Relaxed structures: Fe(110) on Ta2C(01−11) (anti-CdI2 structure)

The metal film is strained to fit the substrate, and the learned potential PET-MAD placed it. DFT then relaxed the substrate's upper half and the film's two nearest planes, with the rest of the film rigid.

The substrate's slab alone (8 C and 16 Ta atoms), relaxed in r2SCAN+rVV10:
24
Lattice="1.5514 5.6171 0 -6.2056 0 0 0 0 25.9711" pbc="T T F"
C -3.103 2.546 5.5
C 0 2.546 5.5
Ta -4.654 1.054 5.564
Ta -1.551 1.054 5.564
Ta -4.654 4.025 5.847
Ta -1.551 4.025 5.847
Ta -3.103 2.325 7.819
Ta 0 2.325 7.819
C -4.654 3.856 7.987
C -1.551 3.856 7.987
Ta -3.103 5.385 8.175
Ta 0 5.385 8.175
Ta -4.654 3.613 10.16
Ta -1.551 3.613 10.16
C -3.103 5.142 10.347
C 0 5.142 10.347
Ta -3.102 1.056 10.515
Ta 0 1.056 10.515
Ta -3.103 4.973 12.488
Ta 0 4.973 12.488
C -3.103 0.836 12.835
C 0 0.836 12.835
Ta -4.654 2.328 12.77
Ta -1.552 2.328 12.77

The strained film alone (24 Fe atoms), relaxed in r2SCAN+rVV10:
24
Lattice="1.5514 5.6171 0 -6.2056 0 0 0 0 25.9711" pbc="T T F"
Fe -5.756 0.313 15.126
Fe -3.429 1.249 15.126
Fe -1.102 2.186 15.126
Fe -4.981 3.122 15.126
Fe -2.653 4.058 15.126
Fe -0.326 4.994 15.126
Fe -1.486 0.779 17.1
Fe -5.365 1.715 17.1
Fe -3.038 2.651 17.1
Fe -0.711 3.587 17.1
Fe -4.589 4.523 17.1
Fe -2.262 5.46 17.1
Fe -5.728 0.301 19.116
Fe -3.401 1.237 19.116
Fe -1.074 2.174 19.116
Fe -4.952 3.11 19.116
Fe -2.625 4.046 19.116
Fe -0.298 4.982 19.116
Fe -1.462 0.769 21.135
Fe -5.34 1.705 21.135
Fe -3.013 2.642 21.135
Fe -0.686 3.578 21.135
Fe -4.564 4.514 21.135
Fe -2.237 5.45 21.135
